Relaxed structures from a DFT study of the reaction O-H* + ZrCl4 → O-ZrCl3* + HCl (first ligand exchange) on hydroxylated β-Ga2O3(010), with 5.8 terminal OH and 5.8 bridging OH per nm²

They can include metastable forms and reference structures, such as a clean host or a free molecule. Learned potentials proposed many of the starting structures, and made any amorphous part.

A slab (Cl3Ga48H31O88Zr), relaxed in r2SCAN+rVV10 with the first 64 atoms held:
171
Lattice="11.595 0 0 -2.9132 11.8541 0 0 0 27.5" pbc="T T F"
H 0.086 2.013 6
H 5.876 2.017 6.003
H 3.481 5.823 6.08
H 9.279 5.826 6.08
H 0.776 6.104 6.14
H 6.575 6.106 6.142
H 3.143 9.469 6.338
H 8.938 9.467 6.337
O 2.661 6.245 6.365
O 8.458 6.245 6.366
O -0.102 5.953 6.536
O 5.697 5.956 6.537
O 2.764 10.25 6.752
O 8.56 10.249 6.751
O -0.211 1.915 6.909
O 5.583 1.913 6.912
H -0.789 7.461 7.334
H 5.008 7.463 7.335
H 4.661 0.448 7.402
H 10.461 0.448 7.402
H -1.98 11.414 7.382
H 3.818 11.414 7.382
H 4.384 3.201 7.571
H 10.173 3.206 7.567
Ga 0.117 4.928 8.009
Ga 5.914 4.929 8.009
Ga 2.827 6.977 7.999
Ga 8.624 6.977 8
O 1.466 0.061 8.066
O 7.263 0.061 8.067
O -1.32 7.886 8.054
O 4.477 7.888 8.054
O 1.3 11.826 8.139
O 7.098 11.827 8.137
O 1.547 3.789 8.156
O 7.344 3.789 8.156
O 4.306 3.982 8.152
O 10.102 3.982 8.155
O 1.374 8.075 8.207
O 7.172 8.075 8.207
Ga 1.709 9.922 8.244
Ga 7.506 9.922 8.243
Ga 1.116 1.959 8.26
Ga 6.912 1.959 8.261
Ga 2.921 4.041 9.534
Ga 8.717 4.042 9.535
Ga 4.236 1.048 9.645
Ga 10.034 1.049 9.644
O 2.686 2.036 9.598
O 8.483 2.036 9.598
O 0.06 5.902 9.586
O 5.857 5.903 9.587
O 2.857 5.961 9.554
O 8.654 5.961 9.555
Ga -0.029 7.827 9.558
Ga 5.768 7.827 9.558
O 0.17 9.835 9.603
O 5.967 9.835 9.604
Ga -1.381 10.825 9.586
Ga 4.416 10.825 9.586
O 2.834 9.941 9.747
O 8.632 9.941 9.747
O 0.026 1.931 9.768
O 5.823 1.93 9.769
O 4.15 3.978 11.047
O 9.949 3.98 11.05
O -1.294 7.876 11.041
O 4.51 7.88 11.048
O 1.541 3.849 11.128
O 7.341 3.848 11.134
Ga -0.034 4.84 11.068
Ga 5.762 4.839 11.07
Ga 2.903 7.005 11.072
Ga 8.692 6.998 11.08
O 1.332 8.013 11.138
O 7.126 8.009 11.138
O 4.275 0.048 11.188
O 10.073 0.048 11.188
Ga 1.329 1.87 11.215
Ga 7.127 1.867 11.222
Ga 1.553 9.994 11.214
Ga 7.342 9.987 11.207
O -1.404 11.815 11.153
O 4.396 11.813 11.158
O 2.772 2.058 12.644
Ga 8.781 4.044 12.559
Ga 2.982 4.05 12.56
O 0.048 5.896 12.575
O 5.845 5.892 12.576
O 2.818 5.969 12.593
O 8.62 5.961 12.605
Ga -0.119 7.814 12.554
Ga 5.674 7.812 12.585
O 5.889 9.802 12.644
Ga 4.355 1.073 12.727
Ga 10.147 1.057 12.734
O 0.163 1.931 12.742
O 5.977 1.918 12.748
O 8.576 2.06 12.66
O 0.093 9.796 12.65
O 2.707 9.947 12.747
O 8.501 9.935 12.733
Ga -1.481 10.801 12.699
Ga 4.322 10.816 12.721
O 4.281 3.994 14.002
O 10.081 4.003 14.022
O -1.4 7.833 14.025
O 4.4 7.845 14.047
O 1.638 3.905 14.142
Ga 0.08 4.868 14.085
Ga 5.862 4.888 14.099
Ga 2.815 6.966 14.141
Ga 1.416 1.885 14.224
O 7.42 3.897 14.17
Ga 8.595 6.967 14.155
O 7.034 7.934 14.152
O 1.256 7.958 14.16
Ga 1.448 9.988 14.233
Ga 7.226 9.96 14.215
O -1.43 11.81 14.245
O 10.088 0.038 14.266
O 4.261 0.054 14.252
Ga 7.222 1.875 14.266
O 4.382 11.819 14.274
Ga 3.179 3.994 15.511
Ga 8.935 4.008 15.488
Ga -0.25 7.853 15.481
O 2.763 2.153 15.616
O 8.635 2.176 15.626
O 5.9 5.941 15.622
O 0.118 5.956 15.594
Ga 5.513 7.855 15.583
O 0.046 9.697 15.611
O 5.857 9.705 15.573
O 8.598 9.782 15.63
O 0.083 2.012 15.705
O 5.845 1.959 15.659
O 2.831 5.885 15.661
O 8.689 5.932 15.692
O 2.728 9.943 15.715
Ga 4.216 1.046 15.822
Ga 10.056 1.03 15.835
Ga -1.422 10.79 15.795
Ga 4.4 10.784 15.838
H 5.845 2.711 16.278
H 5.455 5.442 16.35
H -0.284 5.48 16.346
H 3.351 6.402 16.355
H 0.642 1.736 16.455
H 8.096 9.789 16.462
H 2.202 10.271 16.477
O 4.466 4.031 16.861
O 4.23 7.639 16.915
O 10.023 4.408 17.07
O -1.215 7.633 17.13
O 4.359 0.023 17.297
O -1.439 11.733 17.331
O 10.283 0.144 17.379
O 4.62 11.589 17.423
H 6.743 0.196 17.726
H 10.182 3.714 17.719
Zr 8.839 6.188 17.723
H -2.34 11.732 17.701
H 0.578 11.787 17.719
H 6.49 11.794 17.746
H 4.207 3.999 17.785
H 4.585 7.691 17.807
H -0.868 8.157 17.861
Cl 7.241 8.019 17.978
Cl 7.222 4.45 18.264
Cl 10.054 6.145 19.79

A slab (Cl3Ga48H31O88Zr), relaxed in r2SCAN+rVV10 with the first 64 atoms held:
171
Lattice="11.595 0 0 -2.9132 11.8541 0 0 0 27.5" pbc="T T F"
H 0.086 2.013 6
H 5.876 2.017 6.003
H 3.481 5.823 6.08
H 9.279 5.826 6.08
H 0.776 6.104 6.14
H 6.575 6.106 6.142
H 3.143 9.469 6.338
H 8.938 9.467 6.337
O 2.661 6.245 6.366
O 8.458 6.245 6.366
O -0.102 5.953 6.536
O 5.697 5.956 6.538
O 2.764 10.25 6.752
O 8.56 10.249 6.75
O -0.211 1.915 6.909
O 5.583 1.913 6.912
H -0.789 7.461 7.334
H 5.008 7.463 7.335
H 4.661 0.448 7.402
H 10.461 0.448 7.402
H -1.98 11.414 7.382
H 3.818 11.414 7.382
H 4.384 3.201 7.571
H 10.173 3.206 7.567
Ga 0.117 4.928 8.009
Ga 5.914 4.929 8.009
Ga 2.827 6.977 7.999
Ga 8.624 6.977 8
O 1.466 0.061 8.066
O 7.262 0.062 8.067
O -1.32 7.886 8.054
O 4.476 7.888 8.054
O 1.3 11.826 8.138
O 7.098 11.827 8.137
O 1.547 3.789 8.156
O 7.344 3.789 8.156
O 4.306 3.982 8.152
O 10.102 3.982 8.155
O 1.374 8.075 8.206
O 7.172 8.075 8.206
Ga 1.709 9.922 8.244
Ga 7.506 9.922 8.244
Ga 1.116 1.959 8.26
Ga 6.912 1.959 8.261
Ga 2.921 4.041 9.534
Ga 8.717 4.042 9.535
Ga 4.236 1.048 9.644
Ga 10.034 1.049 9.644
O 2.686 2.036 9.598
O 8.483 2.036 9.598
O 0.06 5.902 9.586
O 5.857 5.903 9.587
O 2.857 5.961 9.554
O 8.654 5.961 9.554
Ga -0.03 7.827 9.558
Ga 5.768 7.827 9.558
O 0.17 9.834 9.603
O 5.967 9.835 9.604
Ga -1.381 10.825 9.586
Ga 4.416 10.825 9.586
O 2.834 9.941 9.747
O 8.632 9.941 9.747
O 0.026 1.931 9.768
O 5.823 1.93 9.769
O -1.292 7.884 11.038
O 4.505 7.878 11.04
O 1.541 3.849 11.133
O 7.338 3.851 11.136
O 4.153 3.983 11.051
O 9.943 3.98 11.056
Ga -0.04 4.839 11.072
Ga 5.766 4.848 11.086
Ga 2.894 7.008 11.06
Ga 8.7 7.002 11.071
O 1.328 8.016 11.136
O 7.128 8.01 11.136
O 10.072 0.048 11.187
O 4.275 0.051 11.189
Ga 1.326 1.872 11.222
Ga 7.126 1.873 11.217
Ga 1.546 9.995 11.21
Ga 7.348 9.993 11.212
O -1.402 11.818 11.155
O 4.394 11.814 11.156
Ga 2.984 4.045 12.557
Ga 8.777 4.048 12.582
O 0.043 5.901 12.574
O 5.839 5.894 12.605
O 2.813 5.964 12.575
O 8.612 5.966 12.589
Ga -0.129 7.823 12.566
Ga 5.681 7.809 12.552
O 0.091 9.814 12.641
O 5.893 9.789 12.646
Ga 4.351 1.068 12.73
Ga 10.149 1.066 12.732
O 0.17 1.923 12.744
O 5.966 1.927 12.744
O 2.776 2.066 12.664
O 8.569 2.057 12.65
O 2.706 9.938 12.742
O 8.509 9.939 12.74
Ga -1.479 10.82 12.713
Ga 4.323 10.802 12.704
O 4.274 4.026 14.026
O 10.056 4.009 14.032
O -1.416 7.867 14.014
O 4.388 7.852 14.022
Ga 0.047 4.888 14.096
Ga 2.785 6.998 14.085
Ga 8.616 6.95 14.138
O 1.233 7.966 14.137
O 10.069 0.021 14.244
Ga 7.227 1.885 14.232
O 1.613 3.903 14.171
O 7.431 3.916 14.175
Ga 5.874 4.891 14.152
O 7.057 7.945 14.154
Ga 1.434 9.974 14.224
Ga 7.256 9.963 14.23
O 4.28 0.051 14.263
Ga 1.403 1.892 14.268
O -1.426 11.83 14.265
O 4.369 11.809 14.252
Ga 3.145 4.016 15.49
Ga 5.557 7.848 15.472
Ga -0.309 7.864 15.533
O 5.839 2.035 15.632
O 8.593 2.127 15.592
O 2.806 2.18 15.643
Ga 8.963 3.984 15.585
O 2.787 5.91 15.599
O 0.098 5.97 15.594
O 0.051 9.708 15.585
O 5.835 9.68 15.595
O 0.033 1.952 15.655
O 5.822 5.932 15.685
O 8.652 5.898 15.672
O 2.748 9.854 15.722
O 8.55 9.889 15.73
Ga 10.02 1.005 15.819
Ga 4.246 1.053 15.824
Ga -1.401 10.808 15.819
Ga 4.385 10.792 15.802
H -0.084 2.759 16.201
H -0.356 5.479 16.322
H 3.198 6.386 16.346
H 9.162 6.409 16.372
H 6.285 2.241 16.469
H 2.214 10.231 16.455
H 8.013 10.256 16.472
O 10.395 4.025 16.827
O -1.333 7.504 17.021
O 4.151 4.232 17.12
O 4.492 7.452 17.075
O 4.48 0.047 17.302
O 7.315 11.82 17.277
O -1.205 11.569 17.432
O 4.507 11.572 17.415
H -1.755 8.238 17.475
H 0.886 0.114 17.743
H 10.113 4.036 17.747
Zr 5.692 5.696 17.718
H 4.327 8.156 17.714
H 0.694 11.741 17.703
H 6.455 11.685 17.707
H 3.637 11.816 17.758
H 3.779 3.756 17.873
Cl 7.321 3.85 17.881
Cl 7.294 7.418 18.284
Cl 4.506 5.635 19.799

A slab (Cl3Ga48H31O88Zr), relaxed in r2SCAN+rVV10 with the first 64 atoms held:
171
Lattice="11.595 0 0 -2.9132 11.8541 0 0 0 27.5" pbc="T T F"
H 0.086 2.013 6
H 5.876 2.017 6.003
H 3.481 5.823 6.08
H 9.279 5.826 6.08
H 0.776 6.104 6.14
H 6.575 6.106 6.142
H 3.143 9.469 6.338
H 8.938 9.467 6.337
O 2.661 6.245 6.365
O 8.458 6.245 6.366
O -0.102 5.953 6.536
O 5.697 5.956 6.537
O 2.764 10.25 6.752
O 8.56 10.249 6.751
O -0.211 1.915 6.909
O 5.583 1.913 6.912
H -0.789 7.461 7.334
H 5.008 7.463 7.335
H 4.661 0.448 7.402
H 10.461 0.448 7.402
H -1.98 11.414 7.382
H 3.818 11.414 7.382
H 4.384 3.201 7.571
H 10.173 3.206 7.567
Ga 0.117 4.928 8.009
Ga 5.914 4.929 8.009
Ga 2.827 6.977 7.999
Ga 8.624 6.977 8
O 1.466 0.061 8.066
O 7.263 0.061 8.067
O -1.32 7.886 8.054
O 4.477 7.888 8.054
O 1.3 11.826 8.139
O 7.098 11.827 8.137
O 1.547 3.789 8.156
O 7.344 3.789 8.156
O 4.306 3.982 8.152
O 10.102 3.982 8.155
O 1.374 8.075 8.207
O 7.172 8.075 8.207
Ga 1.709 9.922 8.244
Ga 7.506 9.922 8.243
Ga 1.116 1.959 8.26
Ga 6.912 1.959 8.261
Ga 2.921 4.041 9.534
Ga 8.717 4.042 9.535
Ga 4.236 1.048 9.645
Ga 10.034 1.049 9.644
O 2.686 2.036 9.598
O 8.483 2.036 9.598
O 0.06 5.902 9.586
O 5.857 5.903 9.587
O 2.857 5.961 9.554
O 8.654 5.961 9.555
Ga -0.029 7.827 9.558
Ga 5.768 7.827 9.558
O 0.17 9.835 9.603
O 5.967 9.835 9.604
Ga -1.381 10.825 9.586
Ga 4.416 10.825 9.586
O 2.834 9.941 9.747
O 8.632 9.941 9.747
O 0.026 1.931 9.768
O 5.823 1.93 9.769
O -1.29 7.876 11.047
O 4.516 7.878 11.046
O 1.538 3.856 11.134
O 7.335 3.856 11.131
O 4.139 3.987 11.071
O 9.94 3.989 11.056
Ga -0.037 4.841 11.075
Ga 5.752 4.842 11.08
Ga 2.906 7.01 11.059
Ga 8.696 7.001 11.067
O 1.329 8.007 11.133
O 7.131 8.009 11.134
O 4.274 0.048 11.186
O 10.076 0.05 11.192
Ga 1.323 1.882 11.221
Ga 7.127 1.871 11.219
Ga 1.545 9.993 11.206
Ga 7.351 9.994 11.214
O -1.403 11.821 11.153
O 4.394 11.814 11.155
O 8.563 2.063 12.646
Ga 8.753 4.048 12.561
Ga 2.977 4.057 12.61
O 0.032 5.889 12.597
O 5.846 5.885 12.596
O 2.803 5.976 12.574
O 8.62 5.972 12.591
Ga -0.111 7.809 12.555
Ga 5.701 7.807 12.565
O 0.097 9.789 12.632
O 5.904 9.797 12.642
Ga 4.344 1.085 12.716
Ga 10.141 1.067 12.74
O 0.156 1.945 12.742
O 5.956 1.947 12.733
O 2.768 2.074 12.65
O 2.72 9.917 12.724
O 8.522 9.913 12.738
Ga -1.47 10.805 12.698
Ga 4.33 10.795 12.698
O 10.018 4.023 14.029
O 4.422 7.847 14.019
O 4.197 4.095 14.11
Ga 0.028 4.828 14.095
Ga 5.828 4.888 14.137
Ga 2.844 6.975 14.097
Ga 8.615 6.989 14.118
O -1.357 7.813 14.073
O 4.285 0.045 14.221
Ga 1.416 1.892 14.242
O 1.609 3.92 14.175
O 7.387 3.892 14.198
O 1.283 7.964 14.155
O 7.06 7.952 14.155
Ga 1.477 10.003 14.209
Ga 7.255 9.962 14.231
O -1.442 11.827 14.235
O 4.354 11.802 14.243
O 10.091 0.028 14.259
Ga 7.18 1.864 14.251
Ga 8.914 3.916 15.529
Ga -0.155 7.921 15.481
O 0.049 9.761 15.528
O 0.017 2.016 15.616
O 5.816 1.96 15.65
O 2.794 2.119 15.581
O 8.575 2.078 15.569
O 8.775 5.913 15.63
Ga 5.507 7.86 15.552
O 5.858 9.693 15.589
Ga 3.081 3.992 15.692
O 0.124 5.896 15.677
O 2.749 5.992 15.686
O 5.975 5.98 15.653
O 8.577 9.828 15.713
O 2.747 9.909 15.73
Ga 4.217 1.01 15.81
Ga 10.037 1.019 15.846
Ga -1.42 10.829 15.793
Ga 4.408 10.804 15.811
H 1.1 5.864 15.897
H 5.711 2.772 16.19
H 0.358 2.443 16.423
H 5.481 5.484 16.36
H 8.255 6.21 16.407
H 3.295 6.515 16.37
H 2.214 10.341 16.448
H 8.048 10.182 16.464
O 4.594 4.085 16.831
O 4.376 7.517 16.985
O 9.855 3.997 17.104
O -0.419 7.602 17.314
O 1.523 11.802 17.251
O 7.403 11.822 17.279
O -1.245 11.517 17.437
O 4.62 11.538 17.43
H 4.064 8.277 17.485
Cl 1.471 4.071 17.607
H 6.748 0.155 17.732
H 0.657 11.67 17.676
H 6.548 11.68 17.721
H 4.367 4.097 17.767
Zr -0.913 5.522 17.838
H -2.091 11.826 17.79
H -0.707 8.349 17.853
Cl 8.521 6.574 18.49
Cl -0.33 5.262 20.111
